Relaxed surfaces of HfZr4N5 (I4/m)

Miller indices refer to the conventional cell with roughly a = 7.3 Å, c = 4.6 Å. A slab's termination, or an adsorbate's site, needn't be the most stable one. Unless it was free, the lattice is the bulk crystal's, which may come from another functional.

A (001) slab with O added as an adsorbate (4 Hf, 20 N, 1 O and 16 Zr atoms), relaxed in RPBE with the first 20 atoms held:
41
Lattice="7.2928 0 0 0 7.2928 0 0 0 21.9087" pbc="T T F"
N 5.136 0.724 6.195
N 0.724 2.156 6.195
N 3.646 3.646 6.244
N 6.569 5.136 6.195
N 2.156 6.569 6.195
Hf 0 0 6.387
Zr 2.916 1.455 6.366
Zr 5.838 2.916 6.366
Zr 1.455 4.377 6.366
Zr 4.377 5.838 6.366
N 0 0 8.509
N 2.919 1.5 8.503
N 5.793 2.919 8.503
N 1.5 4.374 8.503
N 4.374 5.793 8.503
Zr 5.092 0.716 8.6
Zr 0.716 2.2 8.6
Hf 3.646 3.646 8.594
Zr 6.576 5.092 8.6
Zr 2.2 6.576 8.6
Zr 2.906 1.411 10.812
Zr 5.846 2.926 10.817
Zr 1.469 4.405 10.814
Zr 4.328 5.865 10.813
Hf 0.044 7.269 10.835
N 5.141 0.722 10.929
N 0.731 2.154 10.929
N 3.642 3.641 10.917
N 6.561 5.146 10.929
N 2.152 6.568 10.895
Hf 3.646 3.648 13.033
Zr 5.107 0.737 13.058
N 2.928 1.522 13.142
Zr 0.727 2.194 13.059
Zr 6.561 5.095 13.059
N 4.402 5.806 13.148
N 7.261 7.292 13.111
N 5.805 2.922 13.208
N 1.489 4.33 13.153
Zr 2.187 6.564 13.651
O 2.154 6.6 15.441

A (001) slab with O added as an adsorbate (4 Hf, 20 N, 1 O and 16 Zr atoms), relaxed in RPBE with the first 20 atoms held:
41
Lattice="7.2928 0 0 0 7.2928 0 0 0 21.9087" pbc="T T F"
N 5.136 0.724 6.195
N 0.724 2.156 6.195
N 3.646 3.646 6.244
N 6.569 5.136 6.195
N 2.156 6.569 6.195
Hf 0 0 6.387
Zr 2.916 1.455 6.366
Zr 5.838 2.916 6.366
Zr 1.455 4.377 6.366
Zr 4.377 5.838 6.366
N 0 0 8.509
N 2.919 1.5 8.503
N 5.793 2.919 8.503
N 1.5 4.374 8.503
N 4.374 5.793 8.503
Zr 5.092 0.716 8.6
Zr 0.716 2.2 8.6
Hf 3.646 3.646 8.594
Zr 6.576 5.092 8.6
Zr 2.2 6.576 8.6
Hf 0 0 10.825
Zr 2.947 1.491 10.821
Zr 5.801 2.947 10.821
Zr 1.491 4.346 10.821
Zr 4.346 5.801 10.821
N 5.133 0.719 10.931
N 0.719 2.16 10.931
N 3.646 3.646 10.854
N 6.573 5.133 10.931
N 2.16 6.573 10.931
Zr 5.104 0.735 13.063
Zr 0.735 2.188 13.063
Zr 6.557 5.104 13.063
Zr 2.188 6.557 13.063
N 0 0 13.159
N 2.922 1.443 13.151
N 5.849 2.922 13.151
N 1.443 4.37 13.151
N 4.37 5.849 13.151
Hf 3.646 3.646 13.628
O 3.646 3.646 15.432

A (001) slab with O added as an adsorbate (4 Hf, 20 N, 1 O and 16 Zr atoms), relaxed in RPBE with the first 20 atoms held:
41
Lattice="7.2928 0 0 0 7.2928 0 0 0 21.9087" pbc="T T F"
N 5.136 0.724 6.195
N 0.724 2.156 6.195
N 3.646 3.646 6.244
N 6.569 5.136 6.195
N 2.156 6.569 6.195
Hf 0 0 6.387
Zr 2.916 1.455 6.366
Zr 5.838 2.916 6.366
Zr 1.455 4.377 6.366
Zr 4.377 5.838 6.366
N 0 0 8.509
N 2.919 1.5 8.503
N 5.793 2.919 8.503
N 1.5 4.374 8.503
N 4.374 5.793 8.503
Zr 5.092 0.716 8.6
Zr 0.716 2.2 8.6
Hf 3.646 3.646 8.594
Zr 6.576 5.092 8.6
Zr 2.2 6.576 8.6
Zr 2.908 1.414 10.814
Zr 5.861 2.961 10.811
Zr 1.452 4.411 10.803
Zr 4.364 5.842 10.842
Hf 7.288 7.246 10.823
N 5.134 0.732 10.911
N 0.724 2.157 10.895
N 3.646 3.639 10.904
N 6.559 5.134 10.991
N 2.157 6.573 10.991
N 7.196 0.149 12.977
Zr 5.069 0.726 13.044
Zr 0.73 2.187 13.023
Hf 3.677 3.646 13.02
N 1.577 4.219 12.998
N 2.905 1.466 13.213
N 5.827 2.94 13.203
N 4.357 5.803 13.221
Zr 6.69 5.171 13.337
Zr 2.045 6.493 13.338
O 0.712 5.83 14.766

A (001) slab (4 Hf, 20 N and 16 Zr atoms), relaxed in RPBE with the first 20 atoms held:
40
Lattice="7.2928 0 0 0 7.2928 0 0 0 21.9087" pbc="T T F"
N 5.136 0.724 6.195
N 0.724 2.156 6.195
N 3.646 3.646 6.244
N 6.569 5.136 6.195
N 2.156 6.569 6.195
Hf 0 0 6.387
Zr 2.916 1.455 6.366
Zr 5.838 2.916 6.366
Zr 1.455 4.377 6.366
Zr 4.377 5.838 6.366
N 0 0 8.509
N 2.919 1.5 8.503
N 5.793 2.919 8.503
N 1.5 4.374 8.503
N 4.374 5.793 8.503
Zr 5.092 0.716 8.6
Zr 0.716 2.2 8.6
Hf 3.646 3.646 8.594
Zr 6.576 5.092 8.6
Zr 2.2 6.576 8.6
Hf 0 0 10.829
Zr 2.929 1.445 10.82
Zr 5.849 2.929 10.82
Zr 1.446 4.364 10.822
Zr 4.365 5.848 10.821
N 5.145 0.729 10.899
N 0.729 2.147 10.898
N 3.647 3.647 10.893
N 6.564 5.146 10.898
N 2.148 6.564 10.899
Zr 5.1 0.731 13.045
Zr 0.732 2.192 13.045
Hf 3.646 3.646 13.024
Zr 6.562 5.1 13.044
Zr 2.191 6.561 13.045
N 7.292 0 13.159
N 2.922 1.491 13.213
N 5.802 2.921 13.213
N 1.492 4.37 13.215
N 4.371 5.801 13.212
